Relaxed structures: P42/mnm GeO2(100) on Pnma LaYO3(100)

4 cells of GeO2(100) on 1 of LaYO3(100), with [001] along [001]; the film is strained by +2.0% and −3.5% in the plane and +0.8% along its normal. The learned potential PET-MAD placed the film on the substrate, for up to three pairs of terminations. DFT then relaxed up to 6 Å on each side of the interface, with the rest of the substrate held and the rest of the film rigid, and the same atoms of each slab alone.

The interface (32 Ge, 12 La, 100 O and 12 Y atoms), relaxed in r2SCAN+rVV10:
156
Lattice="5.8676 0 0 0 8.4871 0 0 0 50.4" pbc="T T F"
O 5.118 0.135 7.478
O 5.119 4.106 7.48
O 2.282 2.12 7.945
La 5.817 6.365 8.129
Y 3.102 0.098 8.339
Y 3.101 4.144 8.34
La 0.062 2.122 8.432
O 3.574 6.364 8.55
O 1.266 4.877 9.502
O 1.265 7.856 9.499
O 4.008 0.545 10.211
O 4.009 3.692 10.211
O 0.772 2.121 10.889
La 2.799 6.365 10.975
Y 0.029 0.01 11.293
Y 0.031 4.232 11.294
O 5.147 6.366 11.594
La 3.021 2.121 11.654
O 1.808 4.83 12.497
O 1.808 7.901 12.497
O 4.741 0.587 13.178
O 4.741 3.657 13.178
O 2.17 2.122 13.993
La 0.093 6.365 14.054
Y 2.934 0 14.356
Y 2.934 4.244 14.356
La 5.774 2.122 14.658
O 3.697 6.365 14.72
O 1.126 4.83 15.535
O 1.126 7.901 15.535
O 4.06 0.587 16.216
O 4.06 3.657 16.216
O 0.764 2.122 17.03
La 2.841 6.365 17.092
Y 0 0 17.394
Y 0 4.244 17.394
La 3.027 2.122 17.696
O 5.104 6.365 17.757
O 1.808 4.83 18.572
O 1.808 7.901 18.572
O 4.741 0.587 19.253
O 4.741 3.657 19.253
O 2.24 2.131 20.161
La 0.051 6.396 20.298
Y 2.95 4.273 20.388
Y 2.95 8.462 20.389
La 5.784 2.106 20.684
O 3.635 6.366 20.691
O 1.23 4.83 21.714
O 1.196 7.999 21.659
O 4.113 0.505 22.244
O 4.064 3.797 22.339
O 0.552 2.142 22.908
O 5.168 6.409 23.121
La 2.954 6.308 23.18
La 2.811 2.106 23.389
Y 0.049 4.335 23.468
Y 0.035 8.449 23.453
O 1.955 7.989 24.641
O 1.949 3.9 24.654
O 0.272 1.212 25.491
O 0.314 5.556 25.533
O 3.477 1.343 25.57
O 3.51 5.637 25.556
Ge 1.901 0.428 26.229
Ge 1.922 4.777 26.242
Ge 4.823 0.642 26.583
Ge 4.837 4.927 26.569
O 0.413 3.827 27.164
O 3.398 3.844 27.161
O 0.418 8.057 27.192
O 3.398 8.064 27.179
O 1.897 1.753 27.75
O 1.911 6.001 27.778
O 4.837 1.778 27.923
O 4.844 6.019 27.95
Ge 0.463 2.67 28.626
Ge 3.342 2.669 28.625
Ge 0.467 6.908 28.652
Ge 3.353 6.905 28.652
O 1.906 3.545 29.446
O 4.836 3.55 29.466
O 1.911 7.781 29.46
O 4.84 7.792 29.476
O 0.452 1.421 30.03
O 3.359 1.42 30.029
O 0.454 5.666 30.039
O 3.361 5.664 30.041
Ge 1.906 0.557 30.859
Ge 4.84 0.557 30.859
Ge 1.906 4.801 30.859
Ge 4.84 4.801 30.859
O 0.44 3.97 31.719
O 3.373 3.97 31.719
O 0.44 8.214 31.719
O 3.373 8.214 31.719
O 1.907 1.849 32.217
O 4.84 1.849 32.217
O 1.907 6.092 32.217
O 4.84 6.092 32.217
Ge 0.44 2.678 33.078
Ge 3.374 2.678 33.078
Ge 0.44 6.922 33.078
Ge 3.374 6.922 33.078
O 1.907 3.51 33.936
O 4.84 3.51 33.936
O 1.907 7.753 33.936
O 4.84 7.753 33.936
O 0.44 1.387 34.437
O 3.373 1.387 34.437
O 0.44 5.631 34.437
O 3.373 5.631 34.437
Ge 1.906 0.557 35.295
Ge 4.84 0.557 35.295
Ge 1.906 4.801 35.295
Ge 4.84 4.801 35.295
O 0.44 3.97 36.155
O 3.373 3.97 36.155
O 0.44 8.214 36.155
O 3.373 8.214 36.155
O 1.907 1.849 36.653
O 4.84 1.849 36.653
O 1.907 6.092 36.653
O 4.84 6.092 36.653
Ge 0.44 2.678 37.514
Ge 3.374 2.678 37.514
Ge 0.44 6.922 37.514
Ge 3.374 6.922 37.514
O 1.907 3.535 38.348
O 4.84 3.535 38.348
O 1.907 7.778 38.348
O 4.84 7.778 38.348
O 0.44 1.413 38.901
O 3.374 1.413 38.901
O 0.44 5.657 38.901
O 3.374 5.657 38.901
Ge 1.906 0.555 39.731
Ge 4.84 0.555 39.731
Ge 1.906 4.799 39.731
Ge 4.84 4.799 39.731
O 0.439 3.881 40.526
O 3.373 3.881 40.526
O 0.439 8.125 40.526
O 3.373 8.125 40.526
O 1.907 1.69 41.19
O 4.841 1.69 41.19
O 1.907 5.933 41.19
O 4.841 5.933 41.19
Ge 0.435 2.764 41.961
Ge 3.369 2.764 41.961
Ge 0.435 7.007 41.961
Ge 3.369 7.007 41.961
O 1.901 3.294 42.919
O 4.835 3.294 42.919
O 1.901 7.537 42.919
O 4.835 7.537 42.919

The strained slab of P42/mnm GeO2(100) alone (32 Ge and 64 O atoms), relaxed in r2SCAN+rVV10:
96
Lattice="5.8676 0 0 0 8.4871 0 0 0 30.72" pbc="T T F"
O 0.435 1.177 6.636
O 3.369 1.178 6.636
O 0.434 5.419 6.635
O 3.368 5.422 6.637
Ge 1.902 0.643 7.588
Ge 4.836 0.643 7.588
Ge 1.901 4.886 7.588
Ge 4.835 4.887 7.588
O 0.436 3.812 8.36
O 3.37 3.814 8.362
O 0.438 8.056 8.36
O 3.371 8.058 8.362
O 1.901 1.761 9.021
O 4.836 1.761 9.021
O 1.902 6.004 9.021
O 4.837 6.005 9.021
Ge 0.435 2.677 9.817
Ge 3.369 2.676 9.817
Ge 0.436 6.92 9.817
Ge 3.37 6.919 9.816
O 1.902 3.534 10.649
O 4.836 3.534 10.649
O 1.904 7.777 10.649
O 4.836 7.778 10.649
O 0.436 1.413 11.199
O 3.37 1.412 11.199
O 0.436 5.657 11.199
O 3.37 5.659 11.201
Ge 1.903 0.557 12.032
Ge 4.837 0.557 12.032
Ge 1.903 4.801 12.032
Ge 4.837 4.801 12.032
O 0.436 3.97 12.892
O 3.37 3.97 12.892
O 0.436 8.214 12.892
O 3.37 8.214 12.892
O 1.903 1.849 13.391
O 4.837 1.849 13.391
O 1.903 6.093 13.391
O 4.837 6.093 13.391
Ge 0.436 2.678 14.251
Ge 3.37 2.678 14.251
Ge 0.436 6.922 14.251
Ge 3.37 6.922 14.251
O 1.903 3.51 15.109
O 4.837 3.51 15.109
O 1.903 7.753 15.109
O 4.837 7.753 15.109
O 0.436 1.387 15.61
O 3.37 1.387 15.61
O 0.436 5.631 15.61
O 3.37 5.631 15.61
Ge 1.903 0.557 16.468
Ge 4.837 0.557 16.468
Ge 1.903 4.801 16.468
Ge 4.837 4.801 16.468
O 0.436 3.97 17.328
O 3.37 3.97 17.328
O 0.436 8.214 17.328
O 3.37 8.214 17.328
O 1.903 1.849 17.827
O 4.837 1.849 17.827
O 1.903 6.093 17.827
O 4.837 6.093 17.827
Ge 0.436 2.678 18.687
Ge 3.37 2.678 18.687
Ge 0.436 6.922 18.687
Ge 3.37 6.922 18.687
O 1.903 3.535 19.521
O 4.837 3.535 19.521
O 1.903 7.778 19.521
O 4.837 7.778 19.521
O 0.437 1.413 20.074
O 3.37 1.413 20.074
O 0.437 5.657 20.074
O 3.37 5.657 20.074
Ge 1.903 0.556 20.904
Ge 4.837 0.556 20.904
Ge 1.903 4.799 20.904
Ge 4.837 4.799 20.904
O 0.435 3.882 21.699
O 3.369 3.882 21.699
O 0.435 8.125 21.699
O 3.369 8.125 21.699
O 1.904 1.69 22.363
O 4.838 1.69 22.363
O 1.904 5.933 22.363
O 4.838 5.933 22.363
Ge 0.432 2.764 23.135
Ge 3.366 2.764 23.135
Ge 0.432 7.008 23.135
Ge 3.366 7.008 23.135
O 1.898 3.294 24.093
O 4.831 3.294 24.093
O 1.898 7.538 24.093
O 4.831 7.538 24.093
